Relaxed structures from a DFT study of the solute Ru on the (110) surface of Mo (Im-3m); unreconstructed, with the step along [1-11], on the vicinal (5 4 -1) surface with terraces 11.5 Å wide, one Ru per 8.1 Å of step

They can include metastable forms, forms that only their symmetry keeps from distorting, and reference structures, such as a clean host or a free molecule. Many lattices were held, and may come from another functional.

A slab (68 Mo and 1 Ru atoms), relaxed in PBEsol with the first 33 atoms held:
69
Lattice="8.1268 0 0 0 11.7039 0 0 0 24.6" pbc="T T F"
Mo 0.903 7.524 5.491
Mo 3.612 7.524 5.491
Mo 6.321 7.524 5.491
Mo 1.806 10.032 5.973
Mo 4.515 10.032 5.973
Mo 7.224 10.032 5.973
Mo 0 0.836 6.456
Mo 2.709 0.836 6.456
Mo 5.418 0.836 6.456
Mo 0.903 3.344 6.939
Mo 3.612 3.344 6.939
Mo 6.321 3.344 6.939
Mo 1.806 5.852 7.421
Mo 4.515 5.852 7.421
Mo 7.224 5.852 7.421
Mo 0 8.36 7.904
Mo 2.709 8.36 7.904
Mo 5.418 8.36 7.904
Mo 0.903 10.868 8.387
Mo 3.612 10.868 8.387
Mo 6.321 10.868 8.387
Mo 1.806 1.672 8.869
Mo 4.515 1.672 8.869
Mo 7.224 1.672 8.869
Mo 0 4.18 9.352
Mo 2.709 4.18 9.352
Mo 5.418 4.18 9.352
Mo 0.903 6.688 9.835
Mo 3.612 6.688 9.835
Mo 6.321 6.688 9.835
Mo 1.806 9.196 10.317
Mo 4.515 9.196 10.317
Mo 7.224 9.196 10.317
Mo 2.707 0.007 10.793
Mo 5.415 0.003 10.793
Mo 8.123 0.005 10.805
Mo 0.883 2.529 11.26
Mo 3.588 2.524 11.267
Mo 6.292 2.534 11.257
Mo 4.473 5.05 11.791
Mo 1.765 5.054 11.791
Mo 7.185 5.051 11.791
Mo 2.672 7.544 12.275
Mo 5.379 7.548 12.277
Mo 8.082 7.548 12.279
Mo 0.902 10.024 12.708
Mo 3.601 10.043 12.741
Mo 6.316 10.042 12.741
Mo 1.796 0.836 13.223
Mo 4.509 0.828 13.214
Mo 7.211 0.86 13.188
Mo 2.672 3.354 13.696
Mo 5.383 3.357 13.696
Mo 8.095 3.355 13.694
Mo 0.898 5.885 14.225
Mo 3.607 5.887 14.228
Mo 6.323 5.878 14.227
Mo 1.8 8.405 14.557
Mo 4.533 8.394 14.582
Mo 7.225 8.367 14.588
Ru 8.118 10.923 14.949
Mo 2.722 10.908 15.078
Mo 5.394 10.874 15.071
Mo 3.622 1.637 15.517
Mo 6.355 1.649 15.482
Mo 0.949 1.675 15.542
Mo 1.802 4.103 15.922
Mo 4.521 4.091 15.911
Mo 7.236 4.093 15.923

A slab (68 Mo and 1 Ru atoms), relaxed in PBEsol with the first 33 atoms held:
69
Lattice="8.1268 0 0 0 11.7039 0 0 0 24.6" pbc="T T F"
Mo 0.903 7.524 5.491
Mo 3.612 7.524 5.491
Mo 6.321 7.524 5.491
Mo 1.806 10.032 5.973
Mo 4.515 10.032 5.973
Mo 7.224 10.032 5.973
Mo 0 0.836 6.456
Mo 2.709 0.836 6.456
Mo 5.418 0.836 6.456
Mo 0.903 3.344 6.939
Mo 3.612 3.344 6.939
Mo 6.321 3.344 6.939
Mo 1.806 5.852 7.421
Mo 4.515 5.852 7.421
Mo 7.224 5.852 7.421
Mo 0 8.36 7.904
Mo 2.709 8.36 7.904
Mo 5.418 8.36 7.904
Mo 0.903 10.868 8.387
Mo 3.612 10.868 8.387
Mo 6.321 10.868 8.387
Mo 1.806 1.672 8.869
Mo 4.515 1.672 8.869
Mo 7.224 1.672 8.869
Mo 0 4.18 9.352
Mo 2.709 4.18 9.352
Mo 5.418 4.18 9.352
Mo 0.903 6.688 9.835
Mo 3.612 6.688 9.835
Mo 6.321 6.688 9.835
Mo 1.806 9.196 10.317
Mo 4.515 9.196 10.317
Mo 7.224 9.196 10.317
Mo -0.001 0.008 10.8
Mo 2.706 0.005 10.797
Mo 5.415 0.005 10.798
Mo 0.881 2.531 11.264
Mo 3.587 2.526 11.263
Mo 6.298 2.528 11.264
Mo 1.754 5.049 11.778
Mo 4.467 5.053 11.797
Mo 7.188 5.052 11.793
Mo 2.663 7.538 12.282
Mo 5.382 7.545 12.275
Mo 8.08 7.56 12.256
Mo 0.895 10.035 12.74
Mo 3.6 10.034 12.738
Mo 6.311 10.034 12.732
Mo 1.803 0.841 13.22
Mo 4.509 0.838 13.213
Mo 7.221 0.833 13.217
Mo 8.079 3.348 13.693
Mo 2.668 3.371 13.687
Mo 5.384 3.361 13.691
Ru 0.918 5.898 14.191
Mo 3.633 5.884 14.231
Mo 6.322 5.876 14.212
Mo 1.831 8.368 14.579
Mo 4.539 8.368 14.581
Mo 7.255 8.36 14.569
Mo 0.004 10.884 15.047
Mo 2.7 10.886 15.064
Mo 5.407 10.895 15.05
Mo 0.941 1.691 15.529
Mo 3.622 1.675 15.514
Mo 6.337 1.679 15.511
Mo 1.813 4.143 15.872
Mo 4.529 4.115 15.921
Mo 7.212 4.125 15.897

A slab (68 Mo and 1 Ru atoms), relaxed in PBEsol with the first 33 atoms held:
69
Lattice="8.1268 0 0 0 11.7039 0 0 0 24.6" pbc="T T F"
Mo 0.903 7.524 5.491
Mo 3.612 7.524 5.491
Mo 6.321 7.524 5.491
Mo 1.806 10.032 5.973
Mo 4.515 10.032 5.973
Mo 7.224 10.032 5.973
Mo 0 0.836 6.456
Mo 2.709 0.836 6.456
Mo 5.418 0.836 6.456
Mo 0.903 3.344 6.939
Mo 3.612 3.344 6.939
Mo 6.321 3.344 6.939
Mo 1.806 5.852 7.421
Mo 4.515 5.852 7.421
Mo 7.224 5.852 7.421
Mo 0 8.36 7.904
Mo 2.709 8.36 7.904
Mo 5.418 8.36 7.904
Mo 0.903 10.868 8.387
Mo 3.612 10.868 8.387
Mo 6.321 10.868 8.387
Mo 1.806 1.672 8.869
Mo 4.515 1.672 8.869
Mo 7.224 1.672 8.869
Mo 0 4.18 9.352
Mo 2.709 4.18 9.352
Mo 5.418 4.18 9.352
Mo 0.903 6.688 9.835
Mo 3.612 6.688 9.835
Mo 6.321 6.688 9.835
Mo 1.806 9.196 10.317
Mo 4.515 9.196 10.317
Mo 7.224 9.196 10.317
Mo 2.706 0.004 10.795
Mo 5.417 0.006 10.796
Mo 8.125 0.005 10.795
Mo 0.88 2.527 11.261
Mo 3.596 2.523 11.258
Mo 6.305 2.53 11.269
Mo 1.769 5.05 11.8
Mo 4.483 5.054 11.784
Mo 7.19 5.051 11.798
Mo 2.671 7.544 12.272
Mo 5.381 7.544 12.274
Mo 8.092 7.548 12.272
Mo 0.89 10.04 12.73
Mo 3.601 10.039 12.736
Mo 6.309 10.039 12.736
Mo 1.8 0.843 13.214
Mo 4.513 0.84 13.209
Mo 7.221 0.846 13.216
Mo 2.703 3.351 13.657
Mo 5.389 3.364 13.7
Mo 8.106 3.361 13.703
Mo 0.902 5.913 14.243
Mo 3.609 5.861 14.219
Mo 6.323 5.871 14.236
Mo 1.817 8.373 14.579
Mo 4.533 8.371 14.573
Mo 7.246 8.386 14.578
Mo 2.694 10.899 15.049
Mo 5.408 10.895 15.047
Mo 8.124 10.897 15.066
Mo 0.891 1.642 15.52
Mo 3.619 1.692 15.489
Mo 6.34 1.695 15.519
Ru 1.78 4.089 15.823
Mo 4.519 4.119 15.93
Mo 7.206 4.111 15.938

A slab (69 Mo and 1 Ru atoms), relaxed in PBEsol with the first 33 atoms held:
70
Lattice="8.1268 0 0 0 11.7039 0 0 0 24.6" pbc="T T F"
Mo 0.903 7.524 5.491
Mo 3.612 7.524 5.491
Mo 6.321 7.524 5.491
Mo 1.806 10.032 5.973
Mo 4.515 10.032 5.973
Mo 7.224 10.032 5.973
Mo 0 0.836 6.456
Mo 2.709 0.836 6.456
Mo 5.418 0.836 6.456
Mo 0.903 3.344 6.939
Mo 3.612 3.344 6.939
Mo 6.321 3.344 6.939
Mo 1.806 5.852 7.421
Mo 4.515 5.852 7.421
Mo 7.224 5.852 7.421
Mo 0 8.36 7.904
Mo 2.709 8.36 7.904
Mo 5.418 8.36 7.904
Mo 0.903 10.868 8.387
Mo 3.612 10.868 8.387
Mo 6.321 10.868 8.387
Mo 1.806 1.672 8.869
Mo 4.515 1.672 8.869
Mo 7.224 1.672 8.869
Mo 0 4.18 9.352
Mo 2.709 4.18 9.352
Mo 5.418 4.18 9.352
Mo 0.903 6.688 9.835
Mo 3.612 6.688 9.835
Mo 6.321 6.688 9.835
Mo 1.806 9.196 10.317
Mo 4.515 9.196 10.317
Mo 7.224 9.196 10.317
Mo 2.707 0.008 10.798
Mo 5.413 0 10.8
Mo 8.126 11.702 10.804
Mo 0.883 2.525 11.267
Mo 3.591 2.523 11.263
Mo 6.307 2.517 11.27
Mo 1.769 5.046 11.78
Mo 4.496 5.034 11.755
Mo 7.194 5.047 11.78
Mo 2.675 7.549 12.279
Mo 5.385 7.546 12.265
Mo 8.097 7.558 12.283
Mo 3.591 10.034 12.75
Mo 6.301 10.033 12.744
Mo 0.886 10.051 12.733
Mo 1.801 0.84 13.219
Mo 4.507 0.839 13.225
Mo 7.211 0.835 13.216
Mo 2.682 3.368 13.693
Mo 5.391 3.355 13.683
Mo 8.1 3.355 13.7
Mo 0.886 5.885 14.234
Mo 3.643 5.876 14.17
Mo 6.334 5.876 14.204
Mo 4.52 8.376 14.647
Mo 7.222 8.385 14.589
Mo 1.812 8.401 14.67
Mo 2.693 10.885 15.075
Mo 5.386 10.878 15.062
Mo 8.124 10.908 15.051
Mo 0.926 1.673 15.531
Mo 3.637 1.706 15.54
Mo 6.327 1.688 15.523
Mo 4.51 4.149 15.928
Mo 7.218 4.097 15.932
Mo 1.792 4.151 15.953
Ru 2.697 6.628 16.216

A slab (69 Mo and 1 Ru atoms), relaxed in PBEsol with the first 33 atoms held:
70
Lattice="8.1268 0 0 0 11.7039 0 0 0 24.6" pbc="T T F"
Mo 0.903 7.524 5.491
Mo 3.612 7.524 5.491
Mo 6.321 7.524 5.491
Mo 1.806 10.032 5.973
Mo 4.515 10.032 5.973
Mo 7.224 10.032 5.973
Mo 0 0.836 6.456
Mo 2.709 0.836 6.456
Mo 5.418 0.836 6.456
Mo 0.903 3.344 6.939
Mo 3.612 3.344 6.939
Mo 6.321 3.344 6.939
Mo 1.806 5.852 7.421
Mo 4.515 5.852 7.421
Mo 7.224 5.852 7.421
Mo 0 8.36 7.904
Mo 2.709 8.36 7.904
Mo 5.418 8.36 7.904
Mo 0.903 10.868 8.387
Mo 3.612 10.868 8.387
Mo 6.321 10.868 8.387
Mo 1.806 1.672 8.869
Mo 4.515 1.672 8.869
Mo 7.224 1.672 8.869
Mo 0 4.18 9.352
Mo 2.709 4.18 9.352
Mo 5.418 4.18 9.352
Mo 0.903 6.688 9.835
Mo 3.612 6.688 9.835
Mo 6.321 6.688 9.835
Mo 1.806 9.196 10.317
Mo 4.515 9.196 10.317
Mo 7.224 9.196 10.317
Mo 2.705 0 10.801
Mo 5.409 0 10.789
Mo 8.124 0.007 10.788
Mo 0.889 2.532 11.256
Mo 3.593 2.525 11.261
Mo 6.306 2.516 11.263
Mo 1.777 5.048 11.784
Mo 4.492 5.039 11.787
Mo 7.19 5.053 11.787
Mo 2.701 7.527 12.236
Mo 5.397 7.551 12.273
Mo 8.107 7.55 12.275
Mo 0.891 10.037 12.74
Mo 3.601 10.023 12.736
Mo 6.309 10.044 12.738
Mo 1.793 0.841 13.216
Mo 4.501 0.833 13.21
Mo 7.199 0.868 13.189
Mo 2.677 3.355 13.69
Mo 5.378 3.361 13.693
Mo 8.094 3.361 13.69
Mo 0.922 5.874 14.211
Mo 3.628 5.889 14.204
Mo 6.339 5.899 14.219
Mo 1.853 8.338 14.622
Mo 4.561 8.383 14.598
Mo 7.272 8.381 14.661
Mo 2.658 10.868 15.127
Mo 5.371 10.888 15.067
Mo 8.085 10.927 15.113
Mo 3.619 1.65 15.519
Mo 0.933 1.69 15.524
Mo 6.342 1.667 15.494
Mo 1.834 4.121 15.915
Mo 4.528 4.116 15.91
Mo 7.23 4.107 15.911
Ru 0.899 9.323 16.565
